Relaxed point defects in ScZr2Co4Si2Ge2 (Immm)

Each is one defect in a periodic cell, named by the atoms that it adds and removes. Nearby atoms may have rearranged, and its site needn't be the most stable one. Unless it was free, the lattice is the bulk crystal's, which may come from another functional.

One Sc vacancy (Co32Ge16Sc7Si16Zr16), relaxed in r2SCAN:
87
Lattice="-1.9197 9.6985 -6.4355 1.9197 -9.6985 -6.4355 -11.5109 6.4671 25.7419" pbc="T T T"
Co -0.004 -1.268 -10.561
Sc 0.001 -3.214 -6.436
Ge -1.828 1.37 -6.436
Ge -1.828 5.101 -6.435
Ge -1.928 7.724 -6.435
Zr 0.007 -6.47 -4.78
Co -1.913 -1.959 -4.128
Co -1.951 2.005 -4.125
Co -1.946 4.468 -4.122
Si -0.002 -3.232 -3.637
Si -3.871 3.236 -3.619
Si -1.92 0.007 -2.796
Si -1.922 6.466 -2.799
Co -0.031 -7.693 -2.311
Co -0.026 -5.231 -2.313
Co -0.004 -1.269 -2.309
Co -3.833 1.274 -2.307
Co -3.849 5.209 -2.301
Co -3.832 7.74 -2.308
Zr -1.912 -3.243 -1.658
Zr -1.913 3.229 -1.656
Sc -1.918 0.004 0
Ge -3.839 1.947 0
Ge -3.842 4.52 0
Ge -3.837 8.442 0
Zr -1.912 -3.243 1.658
Zr -5.771 3.222 1.656
Zr -5.741 9.71 1.656
Co -3.831 -1.272 2.312
Co -3.833 1.274 2.307
Co -3.849 5.209 2.302
Si -1.92 0.007 2.796
Si -5.756 6.466 2.806
Si -3.836 -3.232 3.63
Si -3.871 3.236 3.619
Co -5.759 1.961 4.129
Co -5.761 4.506 4.123
Co -5.751 8.426 4.123
Zr -3.821 0.012 4.779
Sc -3.836 -3.232 6.435
Ge -5.75 -1.286 6.435
Ge -5.754 1.287 6.435
Sc -7.674 3.23 6.436
Sc -3.846 3.233 6.436
Ge -5.756 5.179 6.435
Ge -5.756 7.753 6.436
Sc -7.666 9.7 6.435
Zr -7.681 6.477 8.093
Co -5.743 -1.975 8.737
Co -5.759 1.96 8.742
Co -5.761 4.506 8.748
Si -7.673 3.227 9.231
Si -7.641 9.697 9.252
Si -5.721 -0.002 10.054
Si -9.59 6.466 10.072
Co -7.641 1.229 10.56
Co -7.68 5.193 10.563
Co -7.663 7.723 10.569
Zr -5.761 -3.221 11.213
Zr -5.771 3.222 11.215
Zr -9.599 9.704 11.215
Ge -7.764 -1.867 12.871
Ge -7.764 1.864 12.871
Ge -7.675 4.49 12.871
Sc -9.593 6.448 12.871
Zr -9.593 3.208 14.531
Zr -9.598 9.704 14.527
Co -7.646 -1.234 15.184
Co -7.641 1.228 15.182
Co -7.679 5.193 15.179
Co -11.504 7.742 15.197
Co -11.519 11.657 15.197
Co -11.508 14.201 15.18
Si -9.592 0.001 15.61
Si -9.59 6.466 15.67
Si -7.673 3.227 16.511
Si -11.511 9.7 16.568
Co -9.599 1.959 16.98
Co -9.588 4.502 16.997
Co -9.566 8.465 16.993
Zr -11.51 6.493 17.647
Zr -11.513 12.907 17.647
Ge -9.584 -1.292 19.306
Ge -9.599 1.294 19.306
Ge -9.584 5.209 19.306
Zr -11.51 6.493 20.966
Co -11.504 7.742 23.416

One Zr vacancy (Co32Ge16Sc8Si16Zr15, net moment 1.1 μB), relaxed in r2SCAN:
87
Lattice="-1.9197 9.6985 -6.4355 1.9197 -9.6985 -6.4355 -11.5109 6.4671 25.7419" pbc="T T T"
Co 0.036 -1.233 -10.511
Ge -1.878 1.26 -6.464
Sc -0.001 -3.227 -6.444
Ge -1.917 5.18 -6.445
Ge -1.917 7.754 -6.429
Zr -0.009 -6.44 -4.778
Zr 0 0 -4.777
Co -1.919 -1.958 -4.137
Co -1.925 1.956 -4.129
Co -1.91 4.493 -4.138
Si -0.001 -3.229 -3.646
Si -3.833 3.227 -3.649
Si -1.929 0.001 -2.795
Si -1.922 6.428 -2.815
Co 0.026 -7.724 -2.333
Co -0.007 -5.192 -2.318
Co -0.006 -1.25 -2.305
Co -3.836 1.276 -2.315
Co -3.847 5.202 -2.31
Co -3.86 7.67 -2.303
Zr -1.922 -3.225 -1.67
Zr -1.92 3.218 -1.672
Sc -1.925 -0.001 0.042
Ge -3.841 1.933 0.001
Ge -3.843 4.515 -0.006
Ge -3.782 8.459 -0.048
Zr -1.922 -3.238 1.654
Zr -5.755 3.234 1.663
Zr -5.741 9.699 1.652
Co -3.831 -1.275 2.315
Co -3.811 1.263 2.315
Co -3.847 5.209 2.297
Si -5.764 6.472 2.786
Si -1.901 -0.045 2.883
Si -3.855 -3.239 3.623
Si -3.838 3.234 3.632
Co -5.754 1.966 4.12
Co -5.757 4.501 4.12
Co -5.765 8.429 4.128
Zr -3.86 0.001 4.773
Sc -3.816 -3.206 6.434
Ge -5.754 -1.291 6.441
Ge -5.763 1.299 6.434
Sc -3.813 3.216 6.429
Sc -7.698 3.251 6.429
Ge -5.748 5.168 6.434
Ge -5.757 7.758 6.441
Sc -7.695 9.673 6.434
Zr -7.689 6.467 8.087
Co -5.768 1.969 8.742
Co -5.743 4.498 8.742
Co -5.76 -1.956 8.751
Si -7.678 3.24 9.222
Si -7.667 9.694 9.221
Si -5.736 0.007 10.058
Si -9.582 6.467 10.076
Co -7.663 1.265 10.561
Co -7.675 5.191 10.556
Co -7.666 7.737 10.563
Zr -5.731 -3.232 11.209
Zr -5.755 3.234 11.2
Zr -9.589 9.692 11.2
Ge -7.729 -1.992 12.823
Ge -7.668 1.952 12.865
Ge -7.67 4.534 12.872
Sc -9.586 6.468 12.913
Zr -9.582 3.208 14.528
Zr -9.589 9.705 14.525
Co -7.673 -1.273 15.17
Co -7.664 1.258 15.168
Co -7.7 5.204 15.186
Co -11.547 7.7 15.231
Co -11.52 11.673 15.168
Co -11.506 14.209 15.178
Si -9.59 -0.002 15.66
Si -9.61 6.512 15.754
Si -7.673 3.233 16.503
Si -11.509 9.738 16.491
Co -9.584 1.96 16.988
Co -9.618 4.492 16.973
Co -9.57 8.496 17.003
Zr -11.51 12.948 17.634
Ge -9.594 -1.287 19.313
Ge -9.594 1.287 19.297
Ge -9.633 5.207 19.277
Sc -11.51 9.694 19.298
Co -11.505 7.717 23.437

One Co vacancy (Co31Ge16Sc8Si16Zr16, net moment 1.9 μB), relaxed in r2SCAN:
87
Lattice="-1.9197 9.6985 -6.4355 1.9197 -9.6985 -6.4355 -11.5109 6.4671 25.7419" pbc="T T T"
Co 0.001 -1.221 -10.536
Sc 0.011 -3.236 -6.431
Ge -1.933 1.297 -6.422
Ge -1.92 5.189 -6.424
Ge -1.921 7.779 -6.416
Zr -0.006 -6.482 -4.74
Co -1.907 -1.967 -4.136
Co -1.926 1.973 -4.124
Co -1.919 4.511 -4.119
Si 0.012 -3.24 -3.646
Si -3.84 3.24 -3.635
Si -1.928 0.003 -2.803
Si -1.912 6.484 -2.814
Co -0.038 -7.732 -2.287
Co 0.011 -5.183 -2.298
Co -0.006 -1.258 -2.316
Co -3.831 1.289 -2.317
Co -3.84 5.229 -2.302
Co -3.835 7.712 -2.309
Zr -1.913 -3.227 -1.67
Zr -1.913 3.218 -1.668
Sc -1.937 -0.006 -0.023
Ge -3.833 1.946 -0.002
Ge -3.828 4.513 0.003
Ge -3.814 8.429 -0.017
Zr -1.926 -3.223 1.657
Zr -5.745 3.234 1.669
Zr -5.757 9.687 1.668
Co -3.859 -1.273 2.315
Co -3.792 1.277 2.311
Co -3.83 5.194 2.304
Si -1.9 0.002 2.776
Si -5.758 6.475 2.791
Si -3.854 -3.234 3.634
Si -3.838 3.249 3.656
Co -5.76 1.972 4.129
Co -5.745 4.503 4.125
Co -5.757 8.418 4.117
Zr -3.829 0.009 4.764
Sc -3.827 -3.228 6.437
Ge -5.745 -1.29 6.432
Ge -5.768 1.281 6.442
Sc -7.694 3.227 6.442
Sc -3.844 3.239 6.441
Ge -5.762 5.177 6.43
Ge -5.763 7.751 6.431
Sc -7.661 9.705 6.436
Zr -7.679 6.452 8.101
Co -5.789 -1.951 8.746
Co -5.775 1.961 8.739
Co -5.753 4.497 8.746
Si -7.689 3.221 9.229
Si -7.663 9.714 9.237
Si -5.732 0.015 10.087
Si -9.587 6.462 10.067
Co -7.666 1.265 10.574
Co -7.685 5.185 10.553
Co -7.675 7.744 10.559
Zr -5.762 -3.222 11.192
Zr -5.759 3.226 11.203
Zr -9.597 9.682 11.206
Ge -7.663 -1.936 12.884
Ge -7.669 1.949 12.877
Ge -7.669 4.525 12.869
Sc -9.576 6.464 12.852
Zr -9.59 3.247 14.534
Zr -9.583 9.672 14.564
Co -7.675 -1.253 15.182
Co -7.665 1.263 15.184
Co -7.663 5.195 15.183
Co -11.518 11.578 15.202
Co -11.507 14.184 15.171
Si -9.612 6.482 15.65
Si -9.597 0.013 15.667
Si -7.673 3.242 16.508
Si -11.515 9.643 16.567
Co -9.598 1.978 16.998
Co -9.591 4.507 16.987
Co -9.549 8.456 17.034
Zr -11.511 6.569 17.584
Zr -11.514 12.931 17.64
Ge -9.592 -1.305 19.303
Ge -9.596 1.257 19.31
Ge -9.608 5.191 19.289
Sc -11.517 9.707 19.315
Zr -11.51 6.47 20.959
Co -11.506 7.73 23.419

One Ge vacancy (Co32Ge15Sc8Si16Zr16), relaxed in r2SCAN:
87
Lattice="-1.9197 9.6985 -6.4355 1.9197 -9.6985 -6.4355 -11.5109 6.4671 25.7419" pbc="T T T"
Co -0.003 -1.207 -10.586
Zr -0.001 0.005 -8.097
Sc 0.04 -3.261 -6.435
Ge -1.924 1.284 -6.436
Ge -1.924 5.167 -6.436
Ge -1.923 7.736 -6.436
Zr 0.05 -6.516 -4.764
Zr -0.001 0.005 -4.774
Co -1.946 1.973 -4.152
Co -1.916 -1.957 -4.117
Co -1.922 4.512 -4.119
Si -0.006 -3.207 -3.626
Si -3.834 3.236 -3.631
Si -1.937 0.021 -2.795
Si -1.926 6.491 -2.809
Co -0.026 -7.726 -2.283
Co -0.002 -5.187 -2.317
Co -0.003 -1.207 -2.285
Co -3.845 1.272 -2.319
Co -3.825 5.196 -2.304
Co -3.836 7.742 -2.319
Zr -1.925 -3.237 -1.664
Zr -1.87 3.183 -1.672
Sc -1.843 0.022 0
Ge -3.789 1.935 0
Ge -3.823 4.511 0
Ge -3.832 8.4 0
Zr -1.925 -3.237 1.664
Zr -5.751 3.234 1.661
Zr -5.767 9.698 1.661
Co -3.838 -1.267 2.309
Co -3.845 1.272 2.319
Co -3.825 5.196 2.304
Si -1.938 0.021 2.795
Si -5.752 6.462 2.795
Si -3.833 -3.236 3.64
Si -3.834 3.236 3.631
Co -5.781 1.966 4.132
Co -5.748 4.494 4.125
Co -5.757 8.431 4.127
Zr -3.847 -0.001 4.775
Sc -3.842 -3.232 6.435
Ge -5.809 -1.301 6.435
Ge -5.778 1.276 6.435
Sc -7.72 3.202 6.436
Sc -3.845 3.222 6.435
Ge -5.769 5.17 6.435
Ge -5.737 7.768 6.435
Sc -7.663 9.704 6.435
Zr -7.668 6.477 8.103
Co -5.744 -1.956 8.748
Co -5.78 1.966 8.738
Co -5.748 4.494 8.746
Si -7.676 3.239 9.241
Si -7.684 9.7 9.241
Si -5.765 0.002 10.065
Si -9.578 6.486 10.077
Co -7.67 1.27 10.558
Co -7.679 5.201 10.559
Co -7.663 7.743 10.558
Zr -5.748 -3.221 11.204
Zr -5.751 3.234 11.21
Zr -9.642 9.668 11.204
Ge -7.667 -1.942 12.871
Ge -7.665 1.948 12.871
Ge -7.699 4.541 12.871
Sc -9.68 6.489 12.871
Zr -9.591 3.229 14.532
Zr -9.642 9.668 14.538
Co -7.662 -1.267 15.153
Co -7.669 1.27 15.184
Co -7.679 5.201 15.183
Co -11.528 11.666 15.18
Co -11.51 14.198 15.189
Co -11.508 7.738 15.274
Si -9.593 0.011 15.643
Si -9.578 6.486 15.665
Si -7.676 3.239 16.501
Si -11.513 9.71 16.534
Co -9.608 1.967 16.997
Co -9.591 4.5 16.989
Co -9.581 8.432 17.024
Zr -11.511 12.927 17.645
Ge -9.598 1.188 19.306
Ge -9.589 5.189 19.306
Sc -11.506 9.698 19.307
Co -11.508 7.738 23.338

One Si vacancy (Co32Ge16Sc8Si15Zr16), relaxed in r2SCAN:
87
Lattice="-1.9197 9.6985 -6.4355 1.9197 -9.6985 -6.4355 -11.5109 6.4671 25.7419" pbc="T T T"
Co -0.144 -1.339 -10.557
Ge -1.901 1.276 -6.457
Sc -0.004 -3.233 -6.424
Ge -1.924 5.197 -6.443
Ge -1.819 7.832 -6.421
Zr -0.003 -6.465 -4.781
Co -1.906 -1.954 -4.132
Co -1.922 1.962 -4.141
Co -1.917 4.486 -4.129
Si -0.006 -3.22 -3.646
Si -3.837 3.232 -3.641
Si -1.927 0.007 -2.818
Si -1.931 6.448 -2.81
Co -0.029 -7.728 -2.296
Co -0.001 -5.186 -2.315
Co -0.022 -1.234 -2.308
Co -3.833 1.261 -2.311
Co -3.841 5.204 -2.311
Co -3.853 7.704 -2.287
Zr -1.898 -3.211 -1.659
Zr -1.905 3.213 -1.667
Sc -1.899 -0.005 0.038
Ge -3.832 1.946 -0.009
Ge -3.841 4.519 -0.009
Ge -3.823 8.422 -0.013
Zr -1.924 -3.245 1.641
Zr -5.75 9.709 1.641
Zr -5.752 3.231 1.654
Co -3.849 -1.28 2.303
Co -3.843 1.272 2.305
Co -3.83 5.192 2.305
Si -1.955 -0.001 2.802
Si -5.719 6.466 2.802
Si -3.827 -3.241 3.617
Si -3.837 3.232 3.629
Co -5.753 1.952 4.121
Co -5.725 4.494 4.139
Co -5.74 8.459 4.148
Zr -3.856 -0.023 4.777
Ge -5.855 -1.368 6.45
Ge -5.75 1.267 6.428
Sc -7.667 3.219 6.436
Sc -3.837 3.232 6.43
Ge -5.772 5.189 6.414
Ge -5.771 7.741 6.422
Sc -7.67 9.697 6.447
Sc -3.855 -3.23 6.473
Zr -7.686 6.469 8.079
Co -5.61 -1.896 8.749
Co -5.757 1.978 8.742
Co -5.752 4.503 8.73
Si -7.674 3.236 9.221
Si -7.668 9.684 9.225
Si -5.743 0.016 10.061
Si -9.592 6.466 10.11
Co -7.674 1.256 10.567
Co -7.66 5.22 10.557
Co -7.652 7.698 10.563
Zr -5.822 -3.23 11.092
Zr -5.768 3.251 11.204
Zr -9.591 9.68 11.204
Ge -7.679 -1.952 12.845
Ge -7.661 1.972 12.865
Ge -7.779 4.602 12.88
Zr -9.588 3.17 14.527
Zr -9.597 9.761 14.527
Sc -9.592 6.466 14.673
Co -7.677 -1.28 15.182
Co -7.658 1.248 15.174
Co -7.535 5.125 15.184
Co -11.65 7.806 15.184
Co -11.527 11.684 15.174
Co -11.508 14.211 15.182
Si -9.591 -0.003 15.657
Si -7.649 3.217 16.504
Si -11.536 9.714 16.504
Co -9.591 1.977 17.002
Co -9.587 4.448 16.976
Co -9.598 8.483 16.976
Zr -11.443 6.463 17.528
Zr -11.513 12.95 17.639
Ge -9.486 -1.37 19.316
Ge -9.604 1.261 19.301
Ge -9.586 5.185 19.28
Sc -11.518 9.713 19.307
Zr -11.499 6.462 20.95
Co -11.524 7.711 23.428
